Relaxed structures from a DFT study of F on C's site next to interstitial O in SiC (P63mc)

They can include metastable forms and reference structures, such as a clean host or a free molecule. Learned potentials proposed many of the starting structures, and made any amorphous part.

A periodic cell (C199FOSi200, charge +1), relaxed in HSE06:
401
Lattice="15.3642 0 0 -7.6821 13.3058 0 0 0 20.1129" pbc="T T T"
Si 7.69 2.658 -0.001
Si 10.756 2.66 0
Si 9.223 5.324 -0.002
Si 12.287 5.308 0.016
Si -1.526 7.994 0.016
Si 10.752 7.985 0.002
Si -3.071 10.64 -0.002
Si 0.002 10.645 0
Si 6.144 10.646 -0.001
Si -1.53 13.301 -0.001
Si 1.539 13.304 -0.002
F 0.831 4.843 1.181
C -0.005 0.015 1.885
C 12.298 0.016 1.885
C 1.589 2.582 1.877
C 4.629 2.65 1.885
C -1.499 2.747 1.89
C 7.691 2.659 1.886
C 10.755 2.666 1.888
C 3.168 5.316 1.878
C 6.171 5.325 1.879
C 9.196 5.33 1.884
C 12.202 5.334 1.895
C 1.481 7.908 1.89
C 4.594 7.98 1.885
C 7.669 7.99 1.884
C 10.73 7.998 1.889
C -1.591 8.054 1.895
C -0.004 10.642 1.888
C 3.062 10.631 1.885
C 6.137 10.649 1.885
C -3.091 10.66 1.884
C 9.206 10.653 1.884
C -4.599 13.282 1.879
C -1.53 13.299 1.886
C 1.54 13.304 1.885
O -0.609 5.674 2.414
Si 3.116 1.721 2.518
Si 0.007 1.785 2.527
Si 6.163 1.764 2.515
Si 9.223 1.769 2.517
Si 12.3 1.796 2.518
Si 1.796 4.285 2.515
Si 4.677 4.424 2.518
Si 7.686 4.434 2.517
Si 10.702 4.439 2.523
Si -3.111 7.118 2.528
Si 3.066 7.085 2.527
Si 6.14 7.099 2.515
Si 9.201 7.104 2.518
Si 1.522 9.74 2.518
Si -4.624 9.77 2.518
Si -1.566 9.802 2.523
Si 4.604 9.756 2.515
Si 7.673 9.763 2.515
Si -6.15 12.422 2.515
Si -3.07 12.416 2.517
Si 0.006 12.417 2.517
Si 3.072 12.419 2.516
Si 6.144 12.424 2.515
Si -1.705 4.482 2.637
Si -0.125 7.219 2.637
C 1.518 4.446 4.347
C -0.01 1.78 4.413
C 3.074 1.774 4.407
C 6.147 1.773 4.406
C 9.217 1.774 4.408
C 12.286 1.775 4.408
C 4.61 4.434 4.407
C 7.675 4.436 4.408
C 10.734 4.438 4.415
C -3.08 7.101 4.421
C 3.063 7.103 4.413
C 6.139 7.097 4.406
C 9.21 7.1 4.409
C -4.616 9.763 4.409
C -1.549 9.775 4.415
C 1.533 9.762 4.408
C 4.605 9.759 4.406
C 7.676 9.761 4.406
C -6.15 12.424 4.406
C -3.077 12.425 4.408
C -0.001 12.421 4.407
C 3.071 12.42 4.406
C 6.142 12.422 4.406
C -1.593 4.413 4.482
C -0.009 7.156 4.482
Si 3.07 -0.001 5.034
Si 6.145 0.001 5.031
Si 9.217 0.001 5.031
Si 12.287 0 5.029
Si 15.359 0 5.031
Si 1.528 2.654 5.023
Si 4.613 2.659 5.033
Si 7.681 2.661 5.031
Si 10.747 2.663 5.034
Si -0.032 5.341 5.011
Si 3.075 5.333 5.023
Si 6.145 5.325 5.034
Si 9.204 5.327 5.037
Si 4.607 7.988 5.031
Si 7.675 7.988 5.031
Si 10.743 7.99 5.036
Si 3.071 10.649 5.029
Si 6.141 10.647 5.029
Si 9.211 10.648 5.031
Si -3.084 10.655 5.037
Si -0.005 10.651 5.034
Si 13.81 2.647 5.064
Si 12.255 5.33 5.068
Si -1.561 8.012 5.068
Si 1.54 8.006 5.064
C 3.069 0.003 6.915
C 6.144 0.001 6.915
C 9.216 0.001 6.915
C 12.288 0.002 6.914
C 15.36 0.002 6.915
C 1.533 2.67 6.904
C 4.608 2.662 6.914
C 7.68 2.662 6.915
C 10.751 2.663 6.918
C 13.822 2.654 6.936
C -0.003 5.324 6.901
C 3.064 5.321 6.904
C 6.141 5.324 6.915
C 9.211 5.326 6.92
C 12.275 5.329 6.939
C -1.551 7.994 6.939
C 1.539 7.992 6.936
C 4.605 7.986 6.915
C 7.676 7.986 6.915
C 10.747 7.988 6.921
C -3.08 10.649 6.92
C -0.003 10.647 6.918
C 3.07 10.647 6.914
C 6.141 10.647 6.914
C 9.213 10.648 6.915
Si 1.533 0.89 7.54
Si 4.608 0.887 7.544
Si 7.68 0.888 7.544
Si 10.752 0.888 7.546
Si 3.072 3.549 7.54
Si 6.145 3.549 7.544
Si -0.005 3.551 7.543
Si 9.214 3.551 7.547
Si -1.543 6.213 7.548
Si 1.531 6.212 7.543
Si 4.605 6.212 7.54
Si 7.676 6.213 7.547
Si 6.142 8.873 7.544
Si 9.211 8.875 7.547
Si -4.616 11.535 7.547
Si -1.541 11.534 7.547
Si 1.534 11.534 7.546
Si 4.606 11.534 7.544
Si 7.678 11.533 7.544
Si 13.824 0.883 7.554
Si 12.284 3.549 7.555
Si 10.742 6.217 7.558
Si -3.086 8.878 7.558
Si -0.004 8.877 7.555
Si 3.075 8.876 7.554
C 1.534 0.89 9.431
C 4.608 0.887 9.433
C 7.681 0.888 9.435
C 10.753 0.888 9.436
C 13.826 0.885 9.44
C 3.072 3.549 9.429
C 6.145 3.549 9.433
C 12.288 3.549 9.441
C -0.001 3.55 9.433
C 9.217 3.55 9.436
C -1.537 6.21 9.437
C 1.534 6.209 9.433
C 4.606 6.21 9.431
C 7.679 6.212 9.437
C 10.749 6.214 9.445
C -3.079 8.873 9.445
C -0.002 8.873 9.441
C 3.074 8.873 9.44
C 6.144 8.872 9.435
C 9.215 8.873 9.438
C -4.613 11.533 9.437
C -1.539 11.533 9.436
C 1.535 11.533 9.436
C 4.608 11.533 9.434
C 7.68 11.533 9.435
Si -0.001 0 10.056
Si 3.071 0.001 10.054
Si 6.145 0.001 10.056
Si 9.217 0.001 10.057
Si 12.289 -0.001 10.057
Si 1.536 2.662 10.052
Si 4.609 2.661 10.052
Si 7.681 2.662 10.056
Si 10.752 2.662 10.058
Si 13.826 2.661 10.056
Si -0.001 5.323 10.055
Si 3.071 5.322 10.052
Si 6.144 5.323 10.054
Si 9.215 5.324 10.06
Si 12.288 5.324 10.058
Si -1.54 7.985 10.058
Si 1.536 7.985 10.056
Si 4.609 7.985 10.056
Si 7.68 7.985 10.058
Si 10.75 7.987 10.064
Si -3.076 10.647 10.06
Si -0.002 10.647 10.058
Si 3.072 10.647 10.057
Si 6.144 10.646 10.056
Si 9.216 10.646 10.058
C 6.146 0 11.941
C 9.219 0 11.942
C -1.536 2.661 11.94
C 1.538 2.66 11.937
C 4.611 2.66 11.936
C 7.683 2.661 11.941
C 10.754 2.662 11.942
C -3.073 5.323 11.944
C 0.001 5.322 11.94
C 3.075 5.321 11.937
C 6.147 5.323 11.939
C 9.219 5.322 11.945
C -4.61 7.984 11.947
C -1.537 7.983 11.944
C 1.537 7.984 11.94
C 4.611 7.983 11.94
C 7.682 7.984 11.943
C -6.146 10.644 11.943
C -3.073 10.645 11.945
C -0.001 10.646 11.942
C 3.074 10.646 11.941
C 6.146 10.645 11.941
C -7.681 13.304 11.94
C -4.609 13.304 11.939
C 4.609 13.304 11.941
Si 0.001 1.772 12.563
Si 3.077 1.772 12.562
Si 6.148 1.773 12.567
Si 9.219 1.774 12.57
Si 12.289 1.772 12.565
Si -1.536 4.435 12.566
Si 1.538 4.434 12.562
Si 4.613 4.433 12.562
Si 7.683 4.434 12.569
Si 10.755 4.435 12.571
Si -3.073 7.097 12.571
Si 0 7.096 12.566
Si 3.075 7.097 12.563
Si 6.147 7.096 12.569
Si 9.218 7.096 12.572
Si -4.61 9.758 12.572
Si -1.536 9.757 12.571
Si 1.537 9.761 12.565
Si 4.61 9.758 12.568
Si 7.682 9.758 12.57
Si -6.145 12.418 12.569
Si -3.071 12.418 12.569
Si 0.001 12.419 12.57
Si 3.073 12.419 12.57
Si 6.146 12.418 12.568
C 0.003 1.771 14.454
C 3.082 1.768 14.451
C 6.151 1.771 14.46
C 9.221 1.773 14.462
C 12.288 1.77 14.454
C -1.534 4.434 14.459
C 1.542 4.432 14.455
C 4.619 4.43 14.451
C 7.688 4.433 14.461
C 10.759 4.434 14.464
C -3.071 7.095 14.465
C 0.003 7.095 14.459
C 3.077 7.096 14.454
C 6.148 7.095 14.461
C 9.22 7.096 14.464
C -4.608 9.757 14.464
C -1.534 9.754 14.464
C 1.539 9.762 14.454
C 4.611 9.757 14.461
C 7.683 9.757 14.462
C -6.143 12.417 14.461
C -3.068 12.415 14.461
C 0.003 12.418 14.462
C 3.074 12.418 14.463
C 6.147 12.418 14.461
Si 9.221 -0.001 15.082
Si 1.547 2.652 15.06
Si 4.616 2.657 15.074
Si 7.686 2.659 15.081
Si 10.757 2.659 15.08
Si 13.823 2.653 15.062
Si -3.069 5.322 15.08
Si 0.004 5.32 15.068
Si 3.086 5.318 15.06
Si 6.153 5.32 15.076
Si 9.222 5.322 15.082
Si -4.608 7.983 15.083
Si -1.534 7.981 15.08
Si 1.541 7.992 15.062
Si 4.612 7.984 15.077
Si 7.684 7.983 15.082
Si -6.145 10.643 15.082
Si -3.07 10.642 15.082
Si 0.003 10.645 15.08
Si 3.075 10.645 15.08
Si 6.147 10.644 15.082
Si -7.681 13.303 15.077
Si -4.604 13.301 15.076
Si -1.533 13.304 15.081
Si 4.61 13.304 15.08
C 1.555 2.644 16.942
C 13.819 2.649 16.941
C 3.097 5.315 16.942
C 1.542 7.998 16.941
C 4.618 2.656 16.963
C 7.688 2.659 16.969
C 10.758 2.659 16.968
C -3.066 5.321 16.975
C 0.014 5.314 16.969
C 6.157 5.319 16.963
C 9.226 5.321 16.97
C -4.606 7.982 16.971
C -1.532 7.978 16.975
C 4.612 7.984 16.966
C 7.684 7.983 16.969
C -6.144 10.643 16.969
C -3.068 10.639 16.97
C 0.003 10.642 16.968
C 3.075 10.644 16.97
C 6.147 10.644 16.969
C -7.681 13.303 16.966
C -4.6 13.298 16.963
C -1.531 13.302 16.969
C 1.54 13.304 16.97
C 4.611 13.304 16.97
Si 0.005 3.5 17.524
Si 1.581 6.229 17.524
Si 1.545 0.871 17.583
Si 4.616 0.882 17.593
Si 7.686 0.885 17.597
Si 10.757 0.885 17.597
Si 13.828 0.883 17.593
Si 3.084 3.542 17.578
Si 6.154 3.545 17.593
Si 9.223 3.547 17.597
Si 12.294 3.544 17.591
Si -1.534 6.208 17.585
Si 4.627 6.21 17.583
Si 7.69 6.21 17.594
Si 10.758 6.21 17.6
Si -3.072 8.867 17.6
Si 0.005 8.871 17.591
Si 3.077 8.872 17.593
Si 6.148 8.871 17.596
Si 9.22 8.87 17.597
Si -4.605 11.525 17.594
Si -1.533 11.529 17.597
Si 1.539 11.531 17.597
Si 4.611 11.531 17.598
Si 7.683 11.529 17.596
C 0.012 3.483 19.396
C 1.599 6.232 19.396
C 1.548 0.864 19.476
C 4.615 0.881 19.488
C 7.686 0.885 19.49
C 10.757 0.888 19.491
C 13.83 0.894 19.494
C 3.084 3.542 19.479
C 6.154 3.546 19.488
C 9.224 3.549 19.491
C 12.295 3.548 19.488
C -1.499 6.188 19.531
C 4.635 6.211 19.476
C 7.694 6.212 19.485
C 10.768 6.21 19.492
C -3.067 8.859 19.492
C 0.003 8.867 19.488
C 3.068 8.865 19.494
C 6.144 8.872 19.49
C 9.218 8.871 19.49
C -4.606 11.52 19.485
C -1.534 11.526 19.491
C 1.537 11.53 19.491
C 4.608 11.533 19.492
C 7.68 11.532 19.49
Si 0.088 5.272 19.761
Si 0 -0.001 20.109
Si 12.293 0.003 20.111
Si 1.562 2.622 20.08
Si -1.534 2.673 20.101
Si 4.624 2.653 20.108
Si 3.12 5.32 20.08
Si 6.165 5.321 20.105
Si 1.528 7.975 20.101
Si 4.611 7.984 20.109
Si 7.681 7.986 20.11
Si 3.071 10.642 20.111
Si 9.216 10.644 20.11
Si -4.598 13.289 20.105

A periodic cell (C199FOSi200, charge +1), relaxed in DD-r2SCAN (15.1% exact exchange):
401
Lattice="15.3472 0 0 -7.6736 13.2911 0 0 0 20.0951" pbc="T T T"
Si 12.279 0.003 -0.001
Si 7.681 2.655 0
Si 10.744 2.657 0.001
Si 9.213 5.318 -0.001
Si 12.274 5.302 0.018
Si -1.524 7.985 0.018
Si 7.673 7.977 -0.002
Si 10.74 7.976 0.003
Si -3.068 10.628 -0.001
Si 0.002 10.633 0.001
Si 3.068 10.631 -0.001
Si 6.137 10.634 0
Si 9.206 10.633 -0.002
Si -1.528 13.286 0
Si 1.537 13.29 -0.001
F 0.827 4.839 1.185
C -0.005 0.016 1.883
C 12.284 0.016 1.884
C 1.588 2.581 1.876
C 4.624 2.647 1.884
C -1.497 2.746 1.888
C 7.683 2.656 1.885
C 10.743 2.664 1.887
C 3.163 5.309 1.876
C 6.163 5.319 1.878
C 9.185 5.324 1.883
C 12.188 5.328 1.895
C 1.478 7.898 1.888
C -1.59 8.046 1.895
C 4.588 7.971 1.883
C 7.66 7.982 1.883
C 10.718 7.989 1.887
C -3.088 10.649 1.883
C -0.005 10.63 1.887
C 3.059 10.62 1.884
C 6.13 10.638 1.884
C 9.196 10.641 1.883
C -4.594 13.268 1.878
C -1.529 13.284 1.885
C 1.538 13.289 1.884
O -0.612 5.67 2.408
Si 3.112 1.719 2.516
Si 0.007 1.784 2.526
Si 6.156 1.762 2.514
Si 9.213 1.768 2.515
Si 12.285 1.794 2.517
Si 1.792 4.282 2.51
Si 4.671 4.42 2.516
Si 7.677 4.429 2.515
Si 10.69 4.434 2.521
Si -3.108 7.111 2.526
Si 3.062 7.076 2.526
Si 6.133 7.091 2.514
Si 9.19 7.096 2.516
Si 1.52 9.729 2.517
Si 4.599 9.745 2.513
Si -4.619 9.759 2.516
Si -1.565 9.791 2.521
Si 7.664 9.752 2.513
Si -6.144 12.409 2.514
Si -3.067 12.403 2.515
Si 0.006 12.403 2.515
Si 3.068 12.406 2.515
Si 6.138 12.41 2.513
Si -1.702 4.479 2.634
Si -0.126 7.21 2.634
C 1.516 4.441 4.341
C -0.01 1.778 4.409
C 3.071 1.772 4.403
C 6.14 1.772 4.403
C 9.206 1.772 4.404
C 12.273 1.773 4.405
C 4.605 4.429 4.403
C 7.666 4.431 4.405
C 10.721 4.433 4.412
C -3.077 7.093 4.418
C 3.059 7.095 4.409
C 6.132 7.09 4.403
C 9.199 7.092 4.406
C 4.6 9.748 4.402
C -4.612 9.753 4.406
C -1.548 9.764 4.412
C 1.531 9.751 4.405
C 7.668 9.75 4.403
C -6.143 12.41 4.403
C -3.073 12.411 4.405
C -0.001 12.407 4.404
C 3.068 12.406 4.403
C 6.136 12.408 4.402
C -1.59 4.409 4.477
C -0.009 7.147 4.477
Si 3.066 -0.001 5.03
Si 6.138 0.001 5.027
Si 9.207 0.001 5.027
Si 12.273 0 5.025
Si 15.342 0 5.027
Si 1.526 2.651 5.019
Si 4.608 2.656 5.029
Si 7.672 2.659 5.027
Si 10.735 2.66 5.03
Si -0.032 5.335 5.008
Si 3.071 5.328 5.019
Si 6.138 5.319 5.03
Si 9.194 5.321 5.033
Si 4.602 7.979 5.027
Si 7.667 7.979 5.027
Si 10.731 7.982 5.032
Si -3.081 10.643 5.033
Si -0.006 10.639 5.03
Si 3.068 10.637 5.025
Si 6.134 10.635 5.025
Si 9.201 10.637 5.027
Si 13.795 2.646 5.059
Si 12.241 5.324 5.064
Si -1.559 8.003 5.064
Si 1.537 7.996 5.059
C 3.065 0.003 6.91
C 6.137 0.001 6.909
C 9.206 0.001 6.909
C 12.274 0.002 6.909
C 15.343 0.003 6.909
C 1.531 2.667 6.898
C 4.603 2.659 6.908
C 7.671 2.66 6.909
C 10.739 2.66 6.912
C 13.807 2.652 6.929
C -0.003 5.318 6.895
C 3.06 5.315 6.898
C 6.134 5.318 6.91
C 9.2 5.321 6.915
C 12.261 5.323 6.933
C -1.549 7.985 6.933
C 1.537 7.983 6.929
C 4.6 7.977 6.909
C 7.668 7.978 6.91
C 10.734 7.98 6.915
C -3.077 10.638 6.915
C -0.003 10.635 6.912
C 3.066 10.635 6.909
C 6.134 10.635 6.908
C 9.203 10.637 6.91
Si 1.531 0.889 7.534
Si 4.602 0.886 7.538
Si 7.672 0.887 7.539
Si 10.74 0.887 7.54
Si 13.808 0.882 7.547
Si -0.005 3.547 7.537
Si 3.068 3.545 7.534
Si 6.138 3.546 7.538
Si 9.204 3.547 7.541
Si 12.27 3.545 7.549
Si -1.542 6.207 7.542
Si 1.53 6.205 7.537
Si 4.6 6.205 7.534
Si 7.668 6.207 7.541
Si -0.004 8.867 7.549
Si 3.071 8.866 7.547
Si 6.135 8.864 7.538
Si 9.201 8.865 7.541
Si -4.611 11.522 7.541
Si -1.539 11.521 7.541
Si 1.532 11.521 7.54
Si 4.601 11.521 7.538
Si 7.669 11.521 7.538
Si 10.73 6.21 7.552
Si -3.082 8.868 7.552
C 1.532 0.889 9.423
C 4.603 0.886 9.425
C 7.672 0.887 9.427
C 10.741 0.887 9.428
C 13.81 0.884 9.432
C -0.001 3.546 9.424
C 3.068 3.545 9.421
C 6.138 3.545 9.425
C 9.206 3.546 9.429
C 12.274 3.545 9.433
C -1.536 6.203 9.429
C 1.532 6.203 9.424
C 4.6 6.203 9.423
C 7.67 6.205 9.429
C 10.737 6.207 9.436
C -3.076 8.864 9.436
C -0.003 8.863 9.433
C 3.07 8.864 9.432
C 6.137 8.862 9.427
C 9.204 8.863 9.43
C -4.608 11.52 9.429
C -1.538 11.52 9.429
C 1.533 11.52 9.428
C 4.602 11.52 9.426
C 7.671 11.52 9.427
Si -0.001 0 10.047
Si 3.068 0.001 10.046
Si 6.138 0.001 10.048
Si 9.207 0.001 10.049
Si 12.275 -0.001 10.049
Si 1.534 2.66 10.044
Si 4.604 2.658 10.043
Si 7.672 2.659 10.048
Si 10.74 2.659 10.05
Si 13.811 2.658 10.047
Si -0.001 5.317 10.047
Si 3.068 5.317 10.044
Si 6.137 5.317 10.046
Si 1.534 7.976 10.047
Si 4.604 7.976 10.047
Si 7.671 7.976 10.05
Si -0.002 10.636 10.05
Si 3.069 10.635 10.049
Si 6.137 10.634 10.048
Si 9.205 10.634 10.05
Si 9.204 5.318 10.052
Si 12.274 5.318 10.05
Si -1.538 7.977 10.05
Si 10.738 7.978 10.055
Si -3.073 10.635 10.052
C 6.139 0 11.931
C 9.208 0 11.932
C -1.535 2.658 11.93
C 1.536 2.657 11.927
C 4.606 2.657 11.926
C 7.674 2.658 11.931
C 10.742 2.659 11.932
C -3.07 5.318 11.933
C 0.001 5.316 11.929
C 3.071 5.316 11.927
C 6.14 5.317 11.929
C 9.208 5.317 11.935
C -4.605 7.975 11.937
C -1.536 7.974 11.933
C 1.535 7.975 11.93
C 4.606 7.975 11.93
C 7.674 7.975 11.933
C -6.139 10.633 11.933
C -3.07 10.633 11.935
C -0.001 10.634 11.932
C 3.07 10.634 11.931
C 6.139 10.633 11.931
C -7.673 13.29 11.93
C -4.604 13.29 11.929
C 4.603 13.29 11.931
Si 0.001 1.77 12.553
Si 3.073 1.77 12.551
Si 6.141 1.771 12.557
Si 9.208 1.772 12.559
Si 12.276 1.77 12.554
Si -1.535 4.43 12.555
Si 1.536 4.429 12.551
Si 4.608 4.428 12.551
Si 7.675 4.43 12.559
Si 10.743 4.43 12.56
Si -3.07 7.089 12.561
Si 0 7.089 12.555
Si 3.072 7.089 12.553
Si 6.14 7.088 12.558
Si 9.208 7.089 12.562
Si -4.605 9.747 12.562
Si -1.534 9.747 12.56
Si 1.535 9.75 12.554
Si 4.605 9.747 12.558
Si 7.673 9.747 12.56
Si -6.138 12.404 12.558
Si -3.068 12.404 12.559
Si 0 12.405 12.559
Si 3.069 12.405 12.56
Si 6.139 12.404 12.558
C 0.002 1.769 14.442
C 3.078 1.767 14.439
C 6.144 1.769 14.447
C 9.21 1.771 14.45
C 12.275 1.768 14.442
C -1.532 4.429 14.446
C 1.54 4.427 14.442
C 4.613 4.425 14.439
C 7.679 4.428 14.449
C 0.003 7.087 14.446
C 3.073 7.088 14.442
C 6.141 7.087 14.448
C 4.606 9.747 14.448
C 1.537 9.751 14.442
C -6.137 12.404 14.448
C -3.065 12.401 14.449
C 0.002 12.404 14.45
C 6.14 12.404 14.448
C 10.747 4.43 14.452
C -3.068 7.088 14.452
C 9.21 7.088 14.452
C -4.603 9.746 14.452
C -1.532 9.744 14.452
C 7.674 9.746 14.45
C 3.071 12.404 14.45
Si 1.545 2.649 15.048
Si 13.808 2.65 15.05
Si 3.082 5.312 15.048
Si 1.539 7.982 15.05
Si 9.21 -0.001 15.07
Si 4.611 2.654 15.062
Si 7.677 2.656 15.068
Si 10.745 2.656 15.068
Si -3.066 5.316 15.068
Si 0.004 5.314 15.054
Si 6.146 5.314 15.064
Si 9.212 5.316 15.07
Si -4.603 7.974 15.071
Si -1.533 7.972 15.068
Si 4.607 7.975 15.065
Si 7.675 7.975 15.069
Si -6.138 10.632 15.069
Si -3.067 10.63 15.07
Si 0.003 10.633 15.068
Si 3.072 10.633 15.068
Si 6.14 10.632 15.069
Si -7.672 13.288 15.065
Si -4.599 13.286 15.064
Si -1.531 13.289 15.068
Si 4.605 13.289 15.068
C 1.552 2.642 16.928
C 13.804 2.647 16.928
C 4.613 2.653 16.949
C 3.093 5.31 16.928
C 6.15 5.313 16.949
C 1.54 7.988 16.928
C -4.596 13.283 16.949
C 7.679 2.656 16.954
C 10.747 2.657 16.954
C -3.062 5.315 16.96
C 0.014 5.308 16.953
C 9.216 5.315 16.955
C -4.601 7.973 16.957
C -1.53 7.969 16.96
C 4.607 7.975 16.951
C 7.676 7.975 16.954
C -6.138 10.631 16.954
C -3.065 10.627 16.955
C 0.003 10.631 16.954
C 3.072 10.633 16.955
C 6.14 10.632 16.955
C -7.673 13.288 16.951
C -1.53 13.287 16.954
C 1.538 13.289 16.955
C 4.606 13.289 16.955
Si 0.005 3.498 17.511
Si 1.578 6.222 17.511
Si 1.543 0.87 17.568
Si 4.61 0.881 17.578
Si 7.678 0.884 17.582
Si 10.745 0.884 17.582
Si 13.813 0.882 17.578
Si 3.08 3.538 17.563
Si 6.147 3.542 17.578
Si 9.213 3.543 17.582
Si 12.28 3.54 17.577
Si -1.532 6.201 17.57
Si 4.622 6.203 17.568
Si 7.682 6.203 17.579
Si 10.746 6.203 17.585
Si -3.068 8.857 17.585
Si 0.005 8.861 17.577
Si 3.073 8.862 17.578
Si 6.141 8.861 17.581
Si 9.209 8.86 17.582
Si -4.6 11.512 17.579
Si -1.532 11.516 17.582
Si 1.537 11.518 17.582
Si 4.605 11.518 17.583
Si 7.674 11.517 17.581
C 0.012 3.481 19.381
C 1.595 6.223 19.381
C 1.546 0.863 19.459
C 4.61 0.88 19.471
C 7.678 0.884 19.474
C 10.745 0.887 19.474
C 13.815 0.894 19.477
C 3.08 3.538 19.463
C 6.147 3.542 19.471
C 9.214 3.545 19.474
C 12.282 3.544 19.472
C -1.495 6.18 19.516
C 4.63 6.204 19.459
C 7.685 6.205 19.469
C 10.757 6.203 19.476
C -3.063 8.849 19.476
C 0.002 8.857 19.472
C 3.064 8.855 19.477
C 6.137 8.862 19.473
C 9.208 8.861 19.473
C -4.601 11.508 19.469
C -1.533 11.514 19.474
C 1.535 11.517 19.474
C 4.602 11.52 19.476
C 7.671 11.52 19.473
Si 0.089 5.265 19.753
Si 0 -0.001 20.092
Si 1.561 2.618 20.062
Si 4.619 2.649 20.091
Si -1.531 2.671 20.084
Si 3.117 5.314 20.062
Si 6.159 5.315 20.088
Si 1.525 7.965 20.084
Si 4.605 7.975 20.092
Si -4.593 13.275 20.088
